Relaxed point defects in In4Sn3O12 (P-1)

Each is one defect in a periodic cell, named by the atoms that it adds and removes. Nearby atoms may have rearranged, and its site needn't be the most stable one. Unless it was free, the lattice is the bulk crystal's, which may come from another functional.

One In vacancy (In23O72Sn18, net moment 1 μB), relaxed in r2SCAN:
113
Lattice="-7.188 6.1931 -0.0089 -5.093 8.6115 -12.1058 -16.4296 2.4117 -12.1115" pbc="T T T"
O -22.297 11.966 -23.868
O -20.793 10.854 -22
Sn -18.969 10.481 -21.165
O -26.484 14.671 -20.833
O -24.2 16.216 -20.734
In -24.158 14.068 -20.47
O -22.667 12.222 -20.369
O -19.564 10.501 -19.216
Sn -19.996 8.148 -18.843
O -22.793 14.85 -18.774
O -18.857 13.546 -18.72
O -25.19 13.585 -18.724
Sn -20.837 14.346 -18.706
O -17.24 10.856 -17.713
Sn -19.134 11.698 -17.653
O -21.032 12.571 -17.722
O -23.512 10.86 -17.514
In -17.142 8.797 -17.08
O -19.333 8.909 -17.049
O -12.999 9.054 -17.008
O -16.958 6.897 -16.265
O -17.924 12.995 -16.292
In -22.231 11.846 -16.094
In -16.074 11.802 -15.956
O -15.72 9.675 -15.775
O -19.753 11.195 -15.712
O -21.976 9.647 -15.584
O -13.466 11.18 -15.547
Sn -20.028 9.212 -15.165
Sn -13.859 9.204 -15.122
O -20.229 7.195 -14.774
O -14.111 7.189 -14.813
O -15.134 13.366 -14.816
O -18.094 8.861 -14.515
In -17.916 6.625 -14.375
O -11.967 8.778 -14.425
In -18.963 12.776 -14.433
In -12.702 12.839 -14.414
O -16.062 5.407 -14.099
O -10.875 11.555 -14.087
O -17.093 11.562 -14.031
Sn -22.892 9.739 -13.373
O -8.49 9.399 -13.269
O -20.796 9.494 -13.28
O -14.71 9.482 -13.258
Sn -10.578 9.719 -13.256
Sn -16.789 9.725 -13.19
In -20.927 6.794 -12.769
In -14.788 6.764 -12.778
In -15.774 13.04 -12.759
O -18.847 6.156 -12.563
O -12.665 6.16 -12.591
O -13.696 12.417 -12.601
O -16.666 7.694 -12.542
O -10.446 7.736 -12.495
O -14.99 4.855 -11.718
O -15.987 11.131 -11.664
O -9.872 11.078 -11.734
O -18.179 9.547 -11.604
O -12.059 9.554 -11.608
In -12.902 4.245 -11.481
In -7.766 10.44 -11.535
In -13.928 10.494 -11.495
Sn -11.927 7.486 -11.05
Sn -5.699 7.547 -11.139
Sn -18.132 7.492 -10.987
O -20.201 7.767 -10.974
O -14.007 7.618 -10.922
O -7.75 7.754 -10.795
O -17.865 5.596 -10.168
O -11.561 5.665 -10.19
O -12.76 11.953 -10.149
In -16.006 4.352 -9.971
In -9.702 4.391 -9.885
In -10.841 10.615 -9.93
O -16.768 8.343 -9.695
O -10.681 8.317 -9.626
O -8.641 10.091 -9.561
O -14.644 9.94 -9.484
O -13.573 3.872 -9.437
Sn -14.881 7.904 -9.085
Sn -8.735 8.124 -9.036
O -15.454 5.88 -8.622
O -8.67 6.134 -8.516
O -13.049 7.453 -8.417
O -6.621 8.556 -8.368
In -12.557 5.373 -8.292
In -6.496 5.252 -8.247
O -11.8 10.386 -8.058
O -10.652 4.206 -8.011
In -10.602 2.216 -7.195
In -11.598 8.482 -7.221
O -15.612 8.038 -7.102
O -9.432 8.38 -7.145
Sn -9.57 5.434 -6.664
O -5.488 6.283 -6.653
O -7.686 4.599 -6.637
O -11.374 6.357 -6.597
O -5.894 2.202 -5.583
O -9.79 3.611 -5.559
O -3.646 3.817 -5.581
Sn -7.761 2.964 -5.385
Sn -8.832 9.386 -5.446
In -12.915 6.315 -4.988
O -8.984 6.38 -4.987
In -6.798 6.394 -4.974
O -6.614 4.409 -4.197
In -4.721 3.224 -3.862
O -4.517 1.022 -3.536
O -2.32 2.574 -3.523
Sn -9.776 6.765 -3.1
O -7.885 6.41 -2.445
O -6.38 5.294 -0.596
